Relaxed surfaces of Ca6Al7O16 (I-43d)

Miller indices refer to the conventional cell with roughly a = 12.0 Å. A slab's termination, or an adsorbate's site, needn't be the most stable one. Unless it was free, the lattice is the bulk crystal's, which may come from another functional.

A (100) slab (28 Al, 24 Ca and 64 O atoms), relaxed in RPBE with the first 58 atoms held:
116
Lattice="12.2218 0 0 0 12.2218 0 0 0 27.0783" pbc="T T F"
Al 6.111 9.166 10.565
Ca 6.111 3.055 10.729
O 8.488 2.622 10.871
O 3.734 3.488 10.871
O 5.308 0.803 11.29
O 6.914 5.308 11.29
O 10.388 0.433 11.415
O 1.833 5.678 11.415
O 5.433 7.944 11.66
O 6.789 10.388 11.66
Al 0.209 6.32 11.884
Al 12.013 12.013 11.884
Ca 3.055 1.364 12.093
Al 9.166 1.528 12.093
Al 3.055 4.583 12.093
Ca 9.166 4.747 12.093
Ca 3.055 7.802 12.093
Ca 9.166 10.531 12.093
Al 5.902 6.32 12.302
Al 6.32 12.013 12.302
O 0.678 7.944 12.526
O 11.544 10.388 12.526
O 7.944 0.433 12.771
O 4.277 5.678 12.771
O 0.803 0.803 12.896
O 11.419 5.308 12.896
O 9.844 2.622 13.315
O 2.377 3.488 13.315
Ca 0 3.055 13.457
Al 0 9.166 13.621
Ca 6.111 9.166 13.784
O 6.544 6.789 13.927
O 5.678 11.544 13.927
O 3.858 8.363 14.346
O 8.363 9.969 14.346
O 3.488 1.222 14.471
O 8.733 4.889 14.471
O 11 8.488 14.716
O 1.222 9.844 14.716
Al 2.846 2.846 14.94
Al 9.375 3.265 14.94
Ca 1.364 0 15.149
Al 4.583 0 15.149
Ca 7.802 0 15.149
Ca 4.42 6.111 15.149
Al 7.639 6.111 15.149
Ca 10.858 6.111 15.149
Al 9.375 8.957 15.358
Al 2.846 9.375 15.358
O 1.222 2.377 15.582
O 11 3.734 15.582
O 8.733 7.333 15.827
O 3.488 11 15.827
O 8.363 2.253 15.951
O 3.858 3.858 15.951
O 5.678 0.678 16.371
O 6.544 5.433 16.371
Ca 6.111 3.055 16.513
Al 6.111 3.055 7.373
Ca 0 3.055 7.708
O 0.339 0.796 7.972
O 11.883 5.315 7.972
O 10.128 2.296 8.445
O 2.094 3.815 8.445
O 9.538 7.277 8.396
O 2.684 11.056 8.396
O 4.907 2.396 8.62
O 7.314 3.714 8.62
Ca 10.659 0.194 8.948
Ca 1.563 5.917 8.948
Al 1.508 0.045 9.003
Al 10.713 6.066 9.003
Al 8.989 8.791 9.045
Al 3.233 9.542 9.045
Ca 4.667 0.066 9.136
Ca 7.555 6.045 9.136
Al 3.258 2.835 9.245
Al 8.963 3.276 9.245
O 7.369 8.392 9.591
O 4.852 9.941 9.591
O 2.679 1.191 9.771
O 9.543 4.92 9.771
O 2.232 8.37 9.828
O 9.99 9.962 9.828
O 11.706 6.823 10.318
O 0.516 11.51 10.318
Ca 0 9.166 10.391
Al 0 3.055 16.711
O 2.314 8.678 16.929
Ca 0 9.166 16.852
O 9.908 9.655 16.929
O 4.243 6.589 17.396
O 11.434 6.901 17.423
O 0.788 11.432 17.423
O 7.978 11.744 17.396
O 11.476 1.809 17.709
O 0.746 4.302 17.709
Al 6.367 0.23 18.001
Al 5.854 5.881 18.001
Al 11.742 0.147 18.101
Ca 8.965 1.624 18.138
Ca 3.257 4.487 18.138
Al 0.48 5.964 18.101
Al 3.116 7.691 18.228
Al 9.106 10.642 18.228
Ca 8.914 7.589 18.272
Ca 3.307 10.744 18.272
O 6.906 1.788 18.554
O 5.316 4.323 18.554
O 6.844 7.084 18.777
O 5.377 11.249 18.777
O 1.9 6.533 18.87
O 10.322 11.8 18.87
O 3.833 8.86 19.285
O 8.389 9.472 19.285
Ca 6.111 9.166 19.505

A (100) slab (28 Al, 24 Ca and 64 O atoms), relaxed in RPBE with the first 84 atoms held:
116
Lattice="12.2218 0 0 0 12.2218 0 0 0 27.0783" pbc="T T F"
Al 6.111 3.055 6.123
Ca 0 3.055 6.458
O 0.339 0.796 6.722
O 11.883 5.315 6.722
O 9.538 7.277 7.146
O 2.684 11.056 7.146
O 10.128 2.296 7.195
O 2.094 3.815 7.195
O 4.907 2.396 7.37
O 7.314 3.714 7.37
Ca 10.659 0.194 7.698
Ca 1.563 5.917 7.698
Al 1.508 0.045 7.753
Al 10.713 6.066 7.753
Al 8.989 8.791 7.795
Al 3.233 9.542 7.795
Ca 4.667 0.066 7.886
Ca 7.555 6.045 7.886
Al 3.258 2.835 7.995
Al 8.963 3.276 7.995
O 7.369 8.392 8.341
O 4.852 9.941 8.341
O 2.679 1.191 8.521
O 9.543 4.92 8.521
O 2.232 8.37 8.578
O 9.99 9.962 8.578
O 11.706 6.823 9.068
Ca 0 9.166 9.141
O 0.516 11.51 9.068
Al 6.111 9.166 9.315
Ca 6.111 3.055 9.479
O 8.488 2.622 9.621
O 3.734 3.488 9.621
O 5.308 0.803 10.04
O 6.914 5.308 10.04
O 10.388 0.433 10.165
O 1.833 5.678 10.165
O 5.433 7.944 10.41
O 6.789 10.388 10.41
Al 0.209 6.32 10.634
Al 12.013 12.013 10.634
Ca 3.055 1.364 10.843
Al 9.166 1.528 10.843
Al 3.055 4.583 10.843
Ca 9.166 4.747 10.843
Ca 3.055 7.802 10.843
Ca 9.166 10.531 10.843
Al 5.902 6.32 11.052
Al 6.32 12.013 11.052
O 0.678 7.944 11.276
O 11.544 10.388 11.276
O 7.944 0.433 11.521
O 4.277 5.678 11.521
O 0.803 0.803 11.646
O 11.419 5.308 11.646
O 9.844 2.622 12.065
O 2.377 3.488 12.065
Ca 0 3.055 12.207
Al 0 9.166 12.371
Ca 6.111 9.166 12.534
O 6.544 6.789 12.677
O 5.678 11.544 12.677
O 3.858 8.363 13.096
O 8.363 9.969 13.096
O 3.488 1.222 13.221
O 8.733 4.889 13.221
O 11 8.488 13.466
O 1.222 9.844 13.466
Al 2.846 2.846 13.69
Al 9.375 3.265 13.69
Ca 1.364 0 13.899
Al 4.583 0 13.899
Ca 7.802 0 13.899
Ca 4.42 6.111 13.899
Al 7.639 6.111 13.899
Ca 10.858 6.111 13.899
Al 9.375 8.957 14.108
Al 2.846 9.375 14.108
O 1.222 2.377 14.332
O 11 3.734 14.332
O 8.733 7.333 14.577
O 3.488 11 14.577
O 8.363 2.253 14.701
O 3.858 3.858 14.701
O 5.682 0.681 15.089
O 6.539 5.43 15.089
Al 0 3.055 15.459
Ca 0 9.166 15.597
Ca 6.111 3.055 15.73
O 2.31 8.691 15.684
O 9.912 9.642 15.684
O 4.234 6.614 16.132
O 7.988 11.718 16.132
O 11.418 6.907 16.184
O 0.804 11.426 16.184
O 11.482 1.806 16.461
O 0.74 4.305 16.461
Al 6.373 0.172 16.718
Al 5.848 5.939 16.718
Al 11.766 0.148 16.865
Ca 9.002 1.573 16.861
Ca 3.22 4.538 16.861
Al 0.456 5.963 16.865
Ca 8.936 7.597 17.015
Al 3.104 7.702 16.983
Al 9.118 10.63 16.983
Ca 3.285 10.736 17.015
O 6.919 1.702 17.375
O 5.302 4.409 17.375
O 6.852 7.121 17.491
O 5.37 11.212 17.491
O 1.894 6.529 17.608
O 10.328 11.803 17.608
O 3.821 8.857 18.051
O 8.401 9.476 18.051
Ca 6.111 9.166 18.258

A (100) slab (28 Al, 24 Ca and 64 O atoms), relaxed in RPBE with the first 83 atoms held:
116
Lattice="12.2218 0 0 0 12.2218 0 0 0 27.0783" pbc="T T F"
Ca 6.111 9.166 6.323
O 3.833 8.86 6.543
O 8.389 9.472 6.543
O 1.9 6.533 6.958
O 10.322 11.8 6.958
O 6.844 7.084 7.052
O 5.377 11.249 7.052
O 6.906 1.788 7.274
O 5.316 4.323 7.274
Ca 8.914 7.589 7.556
Al 3.116 7.691 7.6
Al 9.106 10.642 7.6
Ca 3.307 10.744 7.556
Al 11.742 0.147 7.727
Ca 8.965 1.624 7.691
Ca 3.257 4.487 7.691
Al 0.48 5.964 7.727
Al 6.367 0.23 7.827
Al 5.854 5.881 7.827
O 11.476 1.809 8.12
O 0.746 4.302 8.12
O 4.243 6.589 8.432
O 11.434 6.901 8.405
O 0.788 11.432 8.405
O 7.978 11.744 8.432
O 2.314 8.678 8.899
O 9.908 9.655 8.899
Ca 0 9.166 8.977
Al 0 3.055 9.117
Ca 6.111 3.055 9.315
O 5.678 0.678 9.458
O 6.544 5.433 9.458
O 8.363 2.253 9.877
O 3.858 3.858 9.877
O 8.733 7.333 10.002
O 3.488 11 10.002
O 1.222 2.377 10.247
O 11 3.734 10.247
Al 9.375 8.957 10.471
Al 2.846 9.375 10.471
Ca 1.364 0 10.68
Al 4.583 0 10.68
Ca 7.802 0 10.68
Ca 4.42 6.111 10.68
Al 7.639 6.111 10.68
Ca 10.858 6.111 10.68
Al 2.846 2.846 10.889
Al 9.375 3.265 10.889
O 11 8.488 11.113
O 1.222 9.844 11.113
O 3.488 1.222 11.358
O 8.733 4.889 11.358
O 3.858 8.363 11.483
O 8.363 9.969 11.483
O 6.544 6.789 11.902
O 5.678 11.544 11.902
Ca 6.111 9.166 12.044
Al 0 9.166 12.207
Ca 0 3.055 12.371
O 9.844 2.622 12.513
O 2.377 3.488 12.513
O 0.803 0.803 12.932
O 11.419 5.308 12.932
O 7.944 0.433 13.057
O 4.277 5.678 13.057
O 0.678 7.944 13.302
O 11.544 10.388 13.302
Al 5.902 6.32 13.526
Al 6.32 12.013 13.526
Ca 3.055 1.364 13.735
Al 9.166 1.528 13.735
Al 3.055 4.583 13.735
Ca 9.166 4.747 13.735
Ca 3.055 7.802 13.735
Ca 9.166 10.531 13.735
Al 0.209 6.32 13.944
Al 12.013 12.013 13.944
O 5.433 7.944 14.168
O 6.789 10.388 14.168
O 10.388 0.433 14.413
O 1.833 5.678 14.413
O 5.308 0.803 14.538
O 6.914 5.308 14.538
O 8.448 2.643 14.905
O 3.773 3.468 14.905
Ca 6.111 3.055 15.21
Al 6.111 9.166 15.298
Ca 0 9.166 15.439
O 11.706 6.823 15.508
O 0.515 11.51 15.508
O 2.677 1.194 16.048
O 9.545 4.917 16.048
O 2.227 8.38 15.991
O 9.995 9.953 15.991
O 7.375 8.396 16.258
O 4.847 9.937 16.258
Al 3.261 2.842 16.549
Al 8.96 3.269 16.549
Ca 4.657 0.057 16.69
Ca 7.565 6.054 16.69
Al 1.509 0.046 16.822
Al 10.713 6.065 16.822
Al 8.99 8.81 16.822
Al 3.232 9.522 16.822
Ca 10.662 0.17 16.88
Ca 1.56 5.941 16.88
O 4.898 2.411 17.219
O 7.324 3.7 17.219
O 10.131 2.283 17.329
O 2.091 3.828 17.329
O 9.54 7.274 17.43
O 2.682 11.059 17.43
O 0.339 0.797 17.853
O 11.882 5.314 17.853
Ca 0 3.055 18.083
Al 6.111 3.055 18.479

A (100) slab with H added as an adsorbate (28 Al, 24 Ca, 1 H and 64 O atoms), relaxed in RPBE with the first 83 atoms held:
117
Lattice="12.2218 0 0 0 12.2218 0 0 0 27.0783" pbc="T T F"
Ca 6.111 9.166 6.323
O 3.833 8.86 6.543
O 8.389 9.472 6.543
O 1.9 6.533 6.958
O 10.322 11.8 6.958
O 6.844 7.084 7.052
O 5.377 11.249 7.052
O 6.906 1.788 7.274
O 5.316 4.323 7.274
Ca 8.914 7.589 7.556
Al 3.116 7.691 7.6
Al 9.106 10.642 7.6
Ca 3.307 10.744 7.556
Al 11.742 0.147 7.727
Ca 8.965 1.624 7.691
Ca 3.257 4.487 7.691
Al 0.48 5.964 7.727
Al 6.367 0.23 7.827
Al 5.854 5.881 7.827
O 11.476 1.809 8.12
O 0.746 4.302 8.12
O 4.243 6.589 8.432
O 11.434 6.901 8.405
O 0.788 11.432 8.405
O 7.978 11.744 8.432
O 2.314 8.678 8.899
O 9.908 9.655 8.899
Ca 0 9.166 8.977
Al 0 3.055 9.117
Ca 6.111 3.055 9.315
O 5.678 0.678 9.458
O 6.544 5.433 9.458
O 8.363 2.253 9.877
O 3.858 3.858 9.877
O 8.733 7.333 10.002
O 3.488 11 10.002
O 1.222 2.377 10.247
O 11 3.734 10.247
Al 9.375 8.957 10.471
Al 2.846 9.375 10.471
Ca 1.364 0 10.68
Al 4.583 0 10.68
Ca 7.802 0 10.68
Ca 4.42 6.111 10.68
Al 7.639 6.111 10.68
Ca 10.858 6.111 10.68
Al 2.846 2.846 10.889
Al 9.375 3.265 10.889
O 11 8.488 11.113
O 1.222 9.844 11.113
O 3.488 1.222 11.358
O 8.733 4.889 11.358
O 3.858 8.363 11.483
O 8.363 9.969 11.483
O 6.544 6.789 11.902
O 5.678 11.544 11.902
Ca 6.111 9.166 12.044
Al 0 9.166 12.207
Ca 0 3.055 12.371
O 9.844 2.622 12.513
O 2.377 3.488 12.513
O 0.803 0.803 12.932
O 11.419 5.308 12.932
O 7.944 0.433 13.057
O 4.277 5.678 13.057
O 0.678 7.944 13.302
O 11.544 10.388 13.302
Al 5.902 6.32 13.526
Al 6.32 12.013 13.526
Ca 3.055 1.364 13.735
Al 9.166 1.528 13.735
Al 3.055 4.583 13.735
Ca 9.166 4.747 13.735
Ca 3.055 7.802 13.735
Ca 9.166 10.531 13.735
Al 0.209 6.32 13.944
Al 12.013 12.013 13.944
O 5.433 7.944 14.168
O 6.789 10.388 14.168
O 10.388 0.433 14.413
O 1.833 5.678 14.413
O 5.308 0.803 14.538
O 6.914 5.308 14.538
O 8.453 2.646 14.908
O 3.787 3.462 14.894
Ca 6.104 3.033 15.173
Al 6.099 9.166 15.301
Ca 0.112 9.18 15.419
O 11.696 6.841 15.505
O 0.502 11.535 15.516
O 2.253 8.44 15.854
O 2.684 1.195 16.058
O 9.552 4.916 16.055
O 9.987 9.988 16.065
O 7.398 8.37 16.229
O 4.86 9.888 16.293
Al 3.285 2.837 16.543
Al 8.999 3.252 16.543
Ca 7.571 5.995 16.68
Al 9.045 8.699 16.679
Ca 4.632 12.177 16.697
Al 1.543 0.011 16.833
Al 10.744 6.048 16.82
Ca 10.721 0.185 16.869
Ca 1.621 6.006 16.896
Al 3.271 9.354 16.999
O 4.913 2.428 17.213
O 10.215 2.303 17.294
O 7.371 3.658 17.266
O 2.157 3.873 17.331
O 9.553 7.244 17.449
O 2.688 11.001 17.386
O 11.933 5.325 17.844
O 0.386 0.786 17.873
Ca 0.078 3.058 18.056
Al 6.39 2.45 18.284
H 3.471 8.315 18.265

A (100) slab (28 Al, 24 Ca and 64 O atoms), relaxed in RPBE with the first 83 atoms held:
116
Lattice="12.2218 0 0 0 12.2218 0 0 0 27.0783" pbc="T T F"
Ca 6.111 9.166 6.323
O 3.833 8.86 6.543
O 8.389 9.472 6.543
O 1.9 6.533 6.958
O 10.322 11.8 6.958
O 6.844 7.084 7.052
O 5.377 11.249 7.052
O 6.906 1.788 7.274
O 5.316 4.323 7.274
Ca 8.914 7.589 7.556
Al 3.116 7.691 7.6
Al 9.106 10.642 7.6
Ca 3.307 10.744 7.556
Al 11.742 0.147 7.727
Ca 8.965 1.624 7.691
Ca 3.257 4.487 7.691
Al 0.48 5.964 7.727
Al 6.367 0.23 7.827
Al 5.854 5.881 7.827
O 11.476 1.809 8.12
O 0.746 4.302 8.12
O 4.243 6.589 8.432
O 11.434 6.901 8.405
O 0.788 11.432 8.405
O 7.978 11.744 8.432
O 2.314 8.678 8.899
O 9.908 9.655 8.899
Ca 0 9.166 8.977
Al 0 3.055 9.117
Ca 6.111 3.055 9.315
O 5.678 0.678 9.458
O 6.544 5.433 9.458
O 8.363 2.253 9.877
O 3.858 3.858 9.877
O 8.733 7.333 10.002
O 3.488 11 10.002
O 1.222 2.377 10.247
O 11 3.734 10.247
Al 9.375 8.957 10.471
Al 2.846 9.375 10.471
Ca 1.364 0 10.68
Al 4.583 0 10.68
Ca 7.802 0 10.68
Ca 4.42 6.111 10.68
Al 7.639 6.111 10.68
Ca 10.858 6.111 10.68
Al 2.846 2.846 10.889
Al 9.375 3.265 10.889
O 11 8.488 11.113
O 1.222 9.844 11.113
O 3.488 1.222 11.358
O 8.733 4.889 11.358
O 3.858 8.363 11.483
O 8.363 9.969 11.483
O 6.544 6.789 11.902
O 5.678 11.544 11.902
Ca 6.111 9.166 12.044
Al 0 9.166 12.207
Ca 0 3.055 12.371
O 9.844 2.622 12.513
O 2.377 3.488 12.513
O 0.803 0.803 12.932
O 11.419 5.308 12.932
O 7.944 0.433 13.057
O 4.277 5.678 13.057
O 0.678 7.944 13.302
O 11.544 10.388 13.302
Al 5.902 6.32 13.526
Al 6.32 12.013 13.526
Ca 3.055 1.364 13.735
Al 9.166 1.528 13.735
Al 3.055 4.583 13.735
Ca 9.166 4.747 13.735
Ca 3.055 7.802 13.735
Ca 9.166 10.531 13.735
Al 0.209 6.32 13.944
Al 12.013 12.013 13.944
O 5.433 7.944 14.168
O 6.789 10.388 14.168
O 10.388 0.433 14.413
O 1.833 5.678 14.413
O 5.308 0.803 14.538
O 6.914 5.308 14.538
O 8.451 2.649 14.9
O 3.778 3.455 14.892
Ca 6.1 3.043 15.181
Al 6.104 9.161 15.3
Ca 0.089 9.179 15.433
O 11.663 6.851 15.485
O 0.498 11.532 15.517
O 2.249 8.454 15.861
O 9.537 4.92 16.049
O 2.684 1.188 16.054
O 9.991 9.978 16.059
O 7.415 8.372 16.206
O 4.879 9.921 16.291
Al 3.281 2.831 16.545
Al 8.991 3.258 16.54
Ca 7.531 6 16.698
Al 9.048 8.695 16.69
Ca 4.648 12.206 16.708
Al 1.54 0.014 16.834
Al 10.735 6.046 16.812
Ca 10.717 0.184 16.871
Ca 1.64 5.972 16.917
Al 3.283 9.392 16.938
O 4.914 2.421 17.208
O 10.203 2.298 17.285
O 7.362 3.655 17.262
O 2.137 3.837 17.338
O 2.7 11.01 17.397
O 9.551 7.242 17.46
O 11.924 5.313 17.827
O 0.378 0.78 17.874
Ca 0.063 3.055 18.062
Al 6.378 2.471 18.304

A (100) slab with N added as an adsorbate (28 Al, 24 Ca, 1 N and 64 O atoms), relaxed in RPBE with the first 83 atoms held:
117
Lattice="12.2218 0 0 0 12.2218 0 0 0 27.0783" pbc="T T F"
Ca 6.111 9.166 6.323
O 3.833 8.86 6.543
O 8.389 9.472 6.543
O 1.9 6.533 6.958
O 10.322 11.8 6.958
O 6.844 7.084 7.052
O 5.377 11.249 7.052
O 6.906 1.788 7.274
O 5.316 4.323 7.274
Ca 8.914 7.589 7.556
Al 3.116 7.691 7.6
Al 9.106 10.642 7.6
Ca 3.307 10.744 7.556
Al 11.742 0.147 7.727
Ca 8.965 1.624 7.691
Ca 3.257 4.487 7.691
Al 0.48 5.964 7.727
Al 6.367 0.23 7.827
Al 5.854 5.881 7.827
O 11.476 1.809 8.12
O 0.746 4.302 8.12
O 4.243 6.589 8.432
O 11.434 6.901 8.405
O 0.788 11.432 8.405
O 7.978 11.744 8.432
O 2.314 8.678 8.899
O 9.908 9.655 8.899
Ca 0 9.166 8.977
Al 0 3.055 9.117
Ca 6.111 3.055 9.315
O 5.678 0.678 9.458
O 6.544 5.433 9.458
O 8.363 2.253 9.877
O 3.858 3.858 9.877
O 8.733 7.333 10.002
O 3.488 11 10.002
O 1.222 2.377 10.247
O 11 3.734 10.247
Al 9.375 8.957 10.471
Al 2.846 9.375 10.471
Ca 1.364 0 10.68
Al 4.583 0 10.68
Ca 7.802 0 10.68
Ca 4.42 6.111 10.68
Al 7.639 6.111 10.68
Ca 10.858 6.111 10.68
Al 2.846 2.846 10.889
Al 9.375 3.265 10.889
O 11 8.488 11.113
O 1.222 9.844 11.113
O 3.488 1.222 11.358
O 8.733 4.889 11.358
O 3.858 8.363 11.483
O 8.363 9.969 11.483
O 6.544 6.789 11.902
O 5.678 11.544 11.902
Ca 6.111 9.166 12.044
Al 0 9.166 12.207
Ca 0 3.055 12.371
O 9.844 2.622 12.513
O 2.377 3.488 12.513
O 0.803 0.803 12.932
O 11.419 5.308 12.932
O 7.944 0.433 13.057
O 4.277 5.678 13.057
O 0.678 7.944 13.302
O 11.544 10.388 13.302
Al 5.902 6.32 13.526
Al 6.32 12.013 13.526
Ca 3.055 1.364 13.735
Al 9.166 1.528 13.735
Al 3.055 4.583 13.735
Ca 9.166 4.747 13.735
Ca 3.055 7.802 13.735
Ca 9.166 10.531 13.735
Al 0.209 6.32 13.944
Al 12.013 12.013 13.944
O 5.433 7.944 14.168
O 6.789 10.388 14.168
O 10.388 0.433 14.413
O 1.833 5.678 14.413
O 5.308 0.803 14.538
O 6.914 5.308 14.538
O 8.419 2.637 14.906
O 3.73 3.388 14.867
Ca 6.109 3.112 15.085
Al 6.118 9.166 15.289
O 11.497 6.917 15.359
Ca 0 9.119 15.428
O 0.516 11.483 15.505
O 2.698 1.102 16.01
O 2.263 8.419 15.958
O 9.954 9.979 16.029
O 9.579 4.874 16.095
O 7.396 8.438 16.258
O 4.88 9.951 16.289
Al 3.221 2.77 16.51
Al 8.887 3.292 16.577
Ca 4.677 0.1 16.677
Al 9.068 8.653 16.677
Al 3.219 9.624 16.694
Al 1.487 0.038 16.821
Ca 7.091 6.092 16.77
Al 10.767 6.066 16.788
Ca 10.64 0.179 16.851
Ca 2.134 5.754 17.099
O 4.802 2.339 17.317
O 1.972 3.596 17.315
O 7.244 3.666 17.251
O 9.997 2.233 17.38
N 4.859 5.486 17.434
O 9.636 7.283 17.515
O 2.669 11.057 17.473
O 12.073 5.397 17.731
O 0.3 0.796 17.825
Al 5.544 3.898 17.828
Ca 12.119 3.107 17.99
